Relaxed structures from a DFT study of an O vacancy holding one H in amorphous In-Ga-Zn oxide (In:Ga:Zn = 3:1:2)

They can include metastable forms and reference structures, such as a clean host or a free molecule. Learned potentials proposed many of the starting structures, and made any amorphous part.

A periodic cell (Ga12HIn36O95Zn24, charge +1), relaxed in HSE06:
168
Lattice="12.8635 0 0 0 12.8635 0 0 0 12.8635" pbc="T T T"
In 9.898 7.791 0.031
O 10.137 9.793 0.242
Ga 12.022 9.916 0.154
In 3.726 12.222 0.213
O 6.496 1.462 0.282
Zn 3.144 5.784 0.263
Zn 4.162 8.789 0.314
O 6.123 8.832 0.332
O 10.905 3.368 0.431
In 12.795 4.596 0.39
O 12.033 7.967 0.367
O 1.393 3.249 0.734
O 4.4 4.098 0.762
O 1.266 6.343 0.767
O 3.045 10.315 0.908
O 3.518 1.258 0.983
Zn 8.327 1.331 1.166
Zn 11.425 1.704 1.176
In 6.955 10.639 1.19
O 7.971 3.496 1.3
In 9.647 4.791 1.346
In 6.355 6.85 1.263
O 4.223 7.069 1.279
O 8.535 12.041 1.348
O 0.147 0.615 1.49
O 8.56 6.828 1.494
O 5.346 11.915 1.571
O 0.034 10.494 1.694
Zn 1.83 1.773 1.881
O 11.619 5.421 2.042
In 5.468 1.059 2.068
In 12.738 7.289 2.232
Ga 1.771 10.178 2.218
O 10.015 1.107 2.463
Ga 4.444 4.29 2.567
O 7.744 9.413 2.659
O 6.085 5.298 2.825
O 10.716 8.093 2.922
Ga 8.881 7.988 2.956
O 1.718 8.484 2.951
Ga 9.246 12.241 2.981
In 12.581 12.216 3.126
O 3.015 5.164 3.245
In 3.408 7.205 3.217
O 7.281 1.417 3.282
O 4.955 2.684 3.287
In 7.396 3.519 3.325
O 9.662 3.956 3.454
O 1.699 11.579 3.477
O 2.136 2.058 3.732
O 10.763 11.472 3.658
O 5.166 7.774 4.075
Zn 10.967 9.553 4.136
In 11.328 5.194 4.184
O 0.201 6.552 4.183
O 7.985 11.815 4.269
O 12.253 1.084 4.372
In 10.345 2.075 4.365
O 8.065 7.271 4.399
Zn 7.382 9.934 4.508
Zn 3.798 1.931 4.669
Zn 1.676 5.19 4.687
Ga 0.748 2.218 4.826
In 6.39 6.179 4.887
O 0.068 3.957 4.982
Zn 7.45 0.606 5.109
Ga 2.56 11.596 5.104
O 3.942 12.811 5.1
O 6.822 4.101 5.197
O 9.316 9.638 5.246
O 12.538 9.695 5.226
O 2.77 7.04 5.336
In 1.123 8.282 5.26
O 2.793 9.826 5.605
O 9.36 0.81 5.679
O 10.362 6.212 5.674
Zn 9.517 11.595 5.748
In 4.431 8.497 5.97
O 6.228 9.562 6.001
O 10.577 3.308 6.066
H 2.43 4.495 6.089
In 8.926 7.873 6.258
O 4.325 2.456 6.496
O 1.163 1.959 6.614
O 5.182 6.532 6.64
O 1.672 11.954 6.725
O 7.88 6.088 6.767
O 6.585 0.877 6.916
In 6.327 3.131 6.923
Zn 3.337 5.836 6.895
Zn 11.657 6.778 6.944
Zn 11.865 9.838 7.023
In 4.504 0.279 7.067
In 9.429 4.778 7.144
O 0.534 7.41 7.143
In 12.401 3.505 7.189
O 11.188 11.683 7.19
In 0.037 0.112 7.442
Zn 9.833 1.714 7.436
O 8.392 11.419 7.434
O 10.572 8.408 7.523
O 8.378 3.063 7.773
In 2.691 2.885 7.876
O 3.478 8.515 7.95
In 6.73 10.145 7.883
In 2.467 10.35 7.897
O 4.526 11.236 7.876
O 11.375 5.149 8.013
O 11.731 1.696 8.064
In 6.553 6.454 8.279
O 7.78 8.38 8.264
Ga 7.477 0.186 8.508
O 3.25 4.795 8.534
O 0.395 9.831 8.543
Ga 9.884 11.677 8.541
O 6.147 4.29 8.651
O 3.515 1.099 8.753
O 0.88 3.583 8.837
Ga 0.32 7.999 8.879
O 9.266 0.496 8.958
O 6.627 11.62 9.332
O 9.129 6.03 9.388
In 9.666 8.335 9.433
Zn 7.498 3.129 9.546
O 0.293 12.676 9.533
O 6.75 1.326 9.835
O 1.634 7.15 9.84
Ga 4.801 11.213 9.839
Zn 1.653 5.102 9.904
O 5.367 6.581 9.941
O 11.663 7.546 9.924
In 3.817 7.951 9.919
O 10.301 10.509 9.885
O 2.867 11.006 9.914
Zn 4.585 4.751 10.039
In 12.762 2.071 10.055
O 11.042 3.365 10.147
In 11.126 5.446 10.149
Zn 12.348 10.873 10.138
Zn 2.195 0.062 10.164
Zn 4.824 1.431 10.171
O 5.342 9.468 10.188
O 1.89 1.876 10.871
O 4.872 3.071 11.138
In 8.113 5.866 11.18
O 8.496 8.085 11.237
O 4.782 12.52 11.246
O 8.124 3.659 11.267
O 0.018 5.387 11.323
Zn 6.895 9.281 11.332
O 2.947 4.988 11.386
In 9.938 2.471 11.54
O 0.284 9.54 11.497
Zn 6.895 0.173 11.588
Zn 2.084 10.235 11.579
In 0.764 7.405 11.805
O 2.91 8.413 11.753
O 11.993 1.418 11.914
O 7.486 11.105 11.979
O 8.997 0.776 12.138
O 1.784 12.174 12.146
O 9.982 5.807 12.229
In 9.541 11.591 12.228
O 11.698 11.627 12.177
In 3.006 2.986 12.253
Ga 0.148 0.027 12.521
O 6.573 5.642 12.473
In 6.349 3.539 12.642

A periodic cell (Ga12HIn36O95Zn24, charge +1), relaxed in r2SCAN:
168
Lattice="12.8635 0 0 0 12.8635 0 0 0 12.8635" pbc="T T T"
In 9.883 7.803 0.053
Ga 12.05 9.892 0.089
In 3.703 12.225 0.223
O 6.429 1.45 0.293
Zn 3.134 5.774 0.254
Zn 4.178 8.798 0.34
O 6.127 8.84 0.334
O 10.171 9.823 0.271
In 12.765 4.511 0.428
O 12.01 7.939 0.358
O 10.895 3.243 0.495
O 1.461 3.272 0.734
O 4.397 4.125 0.739
O 1.262 6.31 0.8
O 2.999 10.293 0.888
O 3.522 1.282 0.964
H 10.843 12.667 0.974
Zn 8.254 1.394 1.202
Zn 11.224 1.452 1.177
In 6.915 10.657 1.211
O 7.92 3.478 1.308
In 6.352 6.842 1.265
O 4.214 7.067 1.281
In 9.641 4.742 1.363
O 0.241 0.657 1.476
O 8.546 6.832 1.504
O 8.376 12.155 1.469
O 0.025 10.5 1.65
O 5.27 11.883 1.627
Zn 1.844 1.784 1.882
In 5.435 1.041 2.109
O 11.617 5.359 2.088
In 12.676 7.269 2.233
Ga 1.741 10.157 2.218
Ga 4.431 4.293 2.548
O 9.845 1.224 2.655
O 7.788 9.472 2.675
O 6.056 5.323 2.85
O 10.701 8.123 2.921
Ga 8.867 7.997 2.96
O 1.695 8.468 2.991
Ga 9.224 12.313 3.047
In 12.564 12.256 3.07
O 2.988 5.158 3.214
In 3.401 7.205 3.217
O 4.924 2.709 3.296
O 7.186 1.421 3.372
In 7.358 3.527 3.355
O 9.551 4.043 3.466
O 1.682 11.559 3.473
O 2.179 2.018 3.737
O 10.76 11.521 3.697
O 5.131 7.815 4.09
Zn 10.973 9.587 4.134
O 0.09 6.58 4.203
In 11.256 5.172 4.27
O 12.269 1.123 4.421
O 8.022 7.336 4.415
O 8.026 11.868 4.387
In 10.328 2.128 4.454
Zn 1.615 5.293 4.545
Zn 7.461 9.985 4.52
Zn 3.83 1.909 4.691
Ga 0.817 2.209 4.858
In 6.374 6.192 4.926
O 0.314 4.011 5.104
Ga 2.568 11.567 5.08
O 3.978 12.765 5.08
Zn 7.445 0.662 5.175
O 6.753 4.11 5.228
O 12.545 9.703 5.243
In 1.114 8.261 5.27
O 9.363 9.688 5.292
O 2.663 6.823 5.371
O 2.805 9.768 5.594
O 10.345 6.321 5.716
O 9.348 0.908 5.813
Zn 9.551 11.653 5.796
O 10.706 3.587 5.895
In 4.535 8.605 5.963
O 6.318 9.636 6.011
In 8.927 7.914 6.276
O 4.29 2.443 6.521
O 1.252 1.931 6.648
O 5.202 6.67 6.68
O 1.707 11.919 6.703
O 7.864 6.094 6.753
Zn 11.698 6.819 6.937
O 6.583 0.888 6.972
In 6.304 3.123 6.951
Zn 11.842 9.864 7.028
In 4.523 0.206 7.062
In 12.452 3.576 7.178
In 9.452 4.848 7.214
Zn 3.248 6.341 7.222
O 0.602 7.374 7.189
O 11.189 11.719 7.168
In 0.056 0.137 7.351
O 10.617 8.411 7.54
O 8.4 11.474 7.492
Zn 9.823 1.706 7.577
O 8.432 3.092 7.784
O 3.42 8.365 7.93
In 6.762 10.152 7.942
In 2.448 10.299 7.9
O 4.527 11.121 7.858
O 11.725 1.751 7.954
In 2.73 2.814 8.005
O 11.419 5.199 8.037
In 6.586 6.478 8.302
O 7.819 8.387 8.279
O 3.212 4.84 8.415
O 0.399 9.82 8.544
Ga 7.513 0.189 8.555
Ga 9.924 11.677 8.578
O 6.146 4.292 8.67
O 3.585 0.997 8.777
O 0.894 3.599 8.838
Ga 0.313 7.99 8.921
O 9.312 0.485 9.075
O 9.124 6.012 9.364
O 6.596 11.655 9.364
O 0.34 12.71 9.432
In 9.709 8.354 9.453
Zn 7.523 3.15 9.556
O 1.651 7.126 9.85
O 10.388 10.418 9.788
O 6.793 1.35 9.859
Zn 1.636 5.092 9.916
O 2.878 10.938 9.921
Ga 4.794 11.191 9.856
In 12.771 2.048 10.001
Zn 4.574 4.748 10.002
O 5.369 6.562 9.952
O 11.68 7.521 9.979
In 3.84 7.951 9.977
O 11.015 3.344 10.088
Zn 12.387 10.879 10.113
Zn 2.204 0.044 10.152
Zn 4.871 1.383 10.21
In 11.13 5.428 10.184
O 5.405 9.447 10.155
O 1.968 1.927 10.738
O 4.875 3.068 11.095
In 8.112 5.864 11.185
O 8.503 8.075 11.25
O 8.136 3.668 11.279
O 2.977 5.005 11.343
O 0.033 5.316 11.348
O 4.798 12.486 11.269
Zn 6.952 9.333 11.353
In 9.962 2.445 11.533
O 0.347 9.448 11.482
Zn 6.944 0.161 11.615
Zn 2.095 10.22 11.623
O 12.016 1.393 11.822
In 0.774 7.348 11.832
O 2.94 8.387 11.79
O 7.563 11.116 12.03
O 11.81 11.548 11.959
O 1.79 12.2 12.095
O 8.899 0.831 12.159
In 3.025 2.974 12.229
O 9.992 5.781 12.249
Ga 0.126 0.011 12.534
O 6.551 5.644 12.464
In 9.631 11.738 12.511
In 6.336 3.53 12.628

A periodic cell (Ga12HIn36O95Zn24, charge +1), relaxed in HSE06:
168
Lattice="12.8635 0 0 0 12.8635 0 0 0 12.8635" pbc="T T T"
In 9.871 7.811 0.073
Ga 12.046 9.889 0.098
In 3.704 12.227 0.219
O 6.448 1.478 0.289
Zn 3.123 5.77 0.26
O 6.13 8.849 0.344
O 10.17 9.823 0.27
In 12.77 4.519 0.425
O 11.996 7.937 0.367
Zn 4.175 8.801 0.35
O 10.906 3.252 0.498
O 1.471 3.299 0.733
O 4.411 4.127 0.737
O 1.246 6.323 0.785
O 3.524 1.281 0.948
O 3.018 10.307 0.916
H 10.87 12.624 1.021
Zn 8.26 1.409 1.224
Zn 11.248 1.455 1.17
In 6.347 6.836 1.241
In 6.911 10.665 1.219
O 7.923 3.513 1.311
O 4.22 7.066 1.286
In 9.655 4.743 1.37
O 0.256 0.65 1.464
O 8.524 6.854 1.51
O 8.375 12.149 1.483
O 0.037 10.494 1.646
O 5.285 11.916 1.606
Zn 1.849 1.799 1.873
In 5.439 1.068 2.08
O 11.624 5.349 2.091
In 12.662 7.263 2.228
Ga 1.746 10.153 2.228
Ga 4.441 4.298 2.543
O 9.848 1.226 2.643
O 7.761 9.481 2.688
O 6.058 5.331 2.848
O 10.676 8.124 2.914
Ga 8.842 8.01 2.969
O 1.704 8.462 2.991
Ga 9.248 12.313 3.042
In 12.565 12.256 3.044
O 3.003 5.17 3.204
In 3.401 7.209 3.217
O 4.903 2.702 3.28
O 7.18 1.457 3.363
In 7.369 3.552 3.352
O 9.562 4.043 3.466
O 1.659 11.542 3.494
O 2.164 2.038 3.734
O 10.778 11.521 3.695
O 5.108 7.812 4.11
Zn 10.971 9.58 4.137
O 0.089 6.573 4.181
In 11.271 5.163 4.271
O 12.264 1.149 4.362
In 10.335 2.125 4.437
O 8.009 7.339 4.428
O 8.048 11.881 4.381
Zn 1.616 5.289 4.527
Zn 7.456 10.005 4.536
Zn 3.817 1.896 4.679
Ga 0.802 2.213 4.851
In 6.364 6.204 4.921
O 0.318 4.014 5.121
Ga 2.541 11.557 5.101
O 3.938 12.764 5.113
Zn 7.461 0.672 5.16
O 6.745 4.127 5.219
In 1.112 8.237 5.276
O 12.533 9.648 5.258
O 9.351 9.674 5.291
O 2.654 6.812 5.373
O 2.795 9.76 5.608
O 10.351 6.3 5.706
O 9.359 0.917 5.794
Zn 9.559 11.65 5.79
O 10.719 3.571 5.881
In 4.528 8.617 5.967
O 6.282 9.675 6.018
In 8.94 7.896 6.271
O 4.293 2.45 6.508
O 1.235 1.919 6.638
O 5.215 6.689 6.674
O 1.661 11.892 6.712
O 7.882 6.09 6.771
In 6.299 3.136 6.935
O 6.577 0.902 6.965
Zn 11.681 6.803 6.962
Zn 11.848 9.851 7.043
In 4.525 0.22 7.069
In 12.45 3.555 7.185
In 9.455 4.826 7.174
Zn 3.264 6.346 7.222
O 0.59 7.36 7.19
O 11.194 11.713 7.173
In 0.051 0.131 7.384
O 10.603 8.394 7.538
O 8.398 11.47 7.477
Zn 9.823 1.697 7.567
O 8.433 3.094 7.768
O 3.421 8.376 7.939
In 6.78 10.148 7.935
In 2.448 10.304 7.908
O 4.502 11.151 7.865
O 11.726 1.745 7.964
In 2.724 2.817 7.967
O 11.399 5.162 8.029
In 6.585 6.478 8.293
O 7.815 8.382 8.272
O 3.205 4.825 8.398
Ga 7.504 0.189 8.544
O 0.409 9.805 8.55
Ga 9.913 11.665 8.565
O 6.152 4.29 8.65
O 3.583 1.033 8.768
O 0.9 3.575 8.836
Ga 0.33 7.979 8.918
O 9.299 0.47 9.051
O 6.592 11.649 9.336
O 9.147 6.022 9.399
O 0.337 12.716 9.449
Zn 7.521 3.147 9.546
In 9.709 8.333 9.451
O 10.391 10.395 9.75
Ga 4.793 11.191 9.848
O 6.798 1.34 9.862
Zn 1.641 5.085 9.916
O 5.345 6.564 9.911
O 1.652 7.121 9.864
O 2.876 10.935 9.918
In 12.781 2.043 10.024
Zn 4.566 4.747 9.99
O 11.686 7.503 9.952
In 3.851 7.971 9.977
O 11.041 3.341 10.122
Zn 12.37 10.858 10.117
Zn 2.207 0.04 10.164
Zn 4.874 1.386 10.213
In 11.135 5.42 10.169
O 5.411 9.457 10.161
O 1.954 1.908 10.784
O 4.88 3.075 11.099
In 8.146 5.862 11.206
O 8.146 3.669 11.27
O 2.971 4.99 11.348
O 8.519 8.078 11.254
O 4.784 12.486 11.259
O 0.016 5.324 11.352
Zn 6.961 9.344 11.368
O 0.34 9.434 11.497
Zn 6.968 0.175 11.623
In 9.969 2.462 11.553
Zn 2.09 10.21 11.616
O 12.013 1.378 11.835
In 0.752 7.345 11.826
O 2.955 8.399 11.781
O 7.574 11.133 12.048
O 11.804 11.538 11.964
O 1.793 12.177 12.105
O 8.934 0.842 12.188
In 3.03 2.978 12.229
O 9.99 5.79 12.288
O 6.564 5.65 12.444
Ga 0.13 12.857 12.527
In 6.345 3.545 12.619
In 9.637 11.748 12.56
